Relaxed structures: P21/c La2SiO5(010) on R3m MoS2(0001)

2 cells of La2SiO5(010) on 15 of MoS2(0001), with [100] along [1-210]; the film is strained by +3.9% and +2.4% in the plane and −4.6% along its normal. The learned potential PET-MAD placed the film on the substrate, for up to three pairs of terminations. DFT then relaxed up to 6 Å on each side of the interface, with the rest of the substrate held and the rest of the film rigid, and the same atoms of each slab alone.

The strained slab of P21/c La2SiO5(010) alone (40 La, 100 O and 20 Si atoms), relaxed in r2SCAN+rVV10:
160
Lattice="-9.5327 0 0 4.7663 -13.7592 0 0 0 32" pbc="T T F"
O -2.281 -13.021 7.111
O 0.102 -6.141 7.111
O -4.869 -12.239 7.879
O -5.904 -8.616 7.908
O -2.486 -5.359 7.879
O -3.521 -1.736 7.909
La 2.71 -13.725 7.964
La -4.44 -6.845 7.964
Si -3.307 -12.556 8.248
La 1.438 -7.772 8.169
Si -0.924 -5.677 8.248
La -5.711 -0.892 8.169
O 0.546 -12.82 8.422
O -6.603 -5.941 8.422
O 0.586 -10.103 8.649
O -6.564 -3.223 8.649
O -2.857 -11.237 9.196
O -0.474 -4.357 9.196
O -0.858 -6.945 9.315
O -8.008 -0.065 9.315
Si 0.826 -11.537 9.406
La -5.145 -10.227 9.45
Si -6.323 -4.658 9.406
La -2.762 -3.347 9.45
O -3.586 -8.216 9.581
O -1.203 -1.337 9.58
O 2.421 -11.852 9.767
O -4.728 -4.972 9.767
La -1.339 -9.287 9.977
La -8.489 -2.408 9.977
O 1.114 -8.041 10.569
O -6.035 -1.161 10.569
O -0.13 -11.507 10.726
O -7.279 -4.627 10.726
La -2.519 -12.664 11.415
O -5.904 -8.651 11.408
La -0.136 -5.784 11.415
O -3.521 -1.772 11.408
La 3.238 -13.559 11.495
O -4.762 -11.726 11.51
La -3.911 -6.68 11.495
O -2.379 -4.847 11.51
Si 2.101 -8.231 11.83
Si -5.048 -1.351 11.83
O -1.599 -7.693 11.948
O -8.749 -0.813 11.948
O -1.979 -10.242 12.156
O 0.405 -3.362 12.156
O -0.372 -13.73 12.697
O 2.011 -6.85 12.697
O 1.601 -9.402 12.896
O -5.549 -2.522 12.896
Si -2.026 -8.856 13.025
Si 0.357 -1.977 13.025
O 2.38 -12.256 13.299
La -5.599 -10.366 13.303
O -4.769 -5.377 13.299
La -3.216 -3.486 13.303
La 0.118 -11.317 13.447
O -3.571 -8.427 13.4
La -7.032 -4.438 13.447
O -1.188 -1.548 13.4
O -2.255 -12.477 14.112
O 0.129 -5.597 14.112
O -1.06 -9.036 14.307
O -8.21 -2.156 14.307
O -4.766 -11.87 15.021
La 1.31 -7.877 14.968
O -2.382 -4.991 15.021
La -5.84 -0.997 14.968
O -5.961 -8.818 15.118
La -4.409 -6.923 15.116
O -3.578 -1.938 15.118
La -2.026 -0.043 15.116
Si -3.22 -12.297 15.395
Si -0.837 -5.418 15.395
O 0.409 -12.842 15.52
O -6.74 -5.962 15.52
O 0.817 -10.289 15.722
O -6.332 -3.409 15.722
O -3.178 -13.676 16.278
O -0.795 -6.796 16.278
O -2.766 -11.124 16.475
O -0.383 -4.245 16.475
Si 0.859 -11.668 16.603
Si -6.29 -4.788 16.603
La -5.097 -10.161 16.881
O -3.546 -8.269 16.876
La -2.714 -3.282 16.881
O -1.163 -1.389 16.876
O 2.404 -12.095 16.979
La -1.282 -9.204 17.029
O -4.745 -5.215 16.979
La -8.432 -2.324 17.029
O 1.088 -8.048 17.691
O -6.062 -1.168 17.691
O -0.107 -11.49 17.885
O -7.257 -4.61 17.885
La -2.474 -12.645 18.55
O -5.933 -8.652 18.599
La -0.091 -5.765 18.55
O -3.55 -1.773 18.599
La 3.244 -13.603 18.696
O -4.736 -11.708 18.7
La -3.906 -6.723 18.696
O -2.353 -4.828 18.7
Si 2.054 -8.228 18.974
Si -5.096 -1.349 18.974
O -1.575 -7.685 19.102
O -8.724 -0.806 19.102
O -1.984 -10.237 19.306
O 0.399 -3.358 19.306
O -0.379 -13.725 19.844
O 2.004 -6.846 19.844
O 1.628 -9.392 20.048
O -5.521 -2.512 20.048
Si -2.074 -8.853 20.166
Si 0.309 -1.974 20.166
O 2.405 -12.246 20.49
La -5.588 -10.413 20.498
O -4.745 -5.367 20.49
La -3.205 -3.533 20.498
La 0.167 -11.305 20.578
O -3.596 -8.423 20.583
La -6.982 -4.426 20.578
O -1.213 -1.543 20.583
O -2.225 -12.446 21.282
O 0.158 -5.566 21.282
O -1.086 -9.042 21.422
O -8.235 -2.162 21.422
La 1.376 -7.805 22.035
La -5.774 -0.926 22.035
O -4.781 -12.089 22.247
O -2.398 -5.21 22.247
O -5.904 -8.917 22.416
O -3.521 -2.037 22.416
La 2.804 -13.735 22.551
Si -3.185 -12.416 22.599
La -4.345 -6.856 22.551
Si -0.802 -5.536 22.599
O 0.885 -10.151 22.676
O -6.264 -3.271 22.676
O 0.505 -12.739 22.786
O -6.644 -5.859 22.786
O -0.575 -6.98 23.341
O -7.725 -0.101 23.341
O -2.903 -11.136 23.583
O -0.52 -4.257 23.583
Si 0.945 -11.421 23.742
Si -6.204 -4.541 23.742
La -1.417 -9.314 23.819
La -8.567 -2.434 23.819
O 2.501 -11.743 24.112
La -5.073 -10.228 24.075
O -3.621 -8.471 24.114
O -4.648 -4.864 24.112
La -2.69 -3.348 24.075
O -1.238 -1.591 24.114
O -0.091 -10.961 24.869
O -7.241 -4.082 24.869
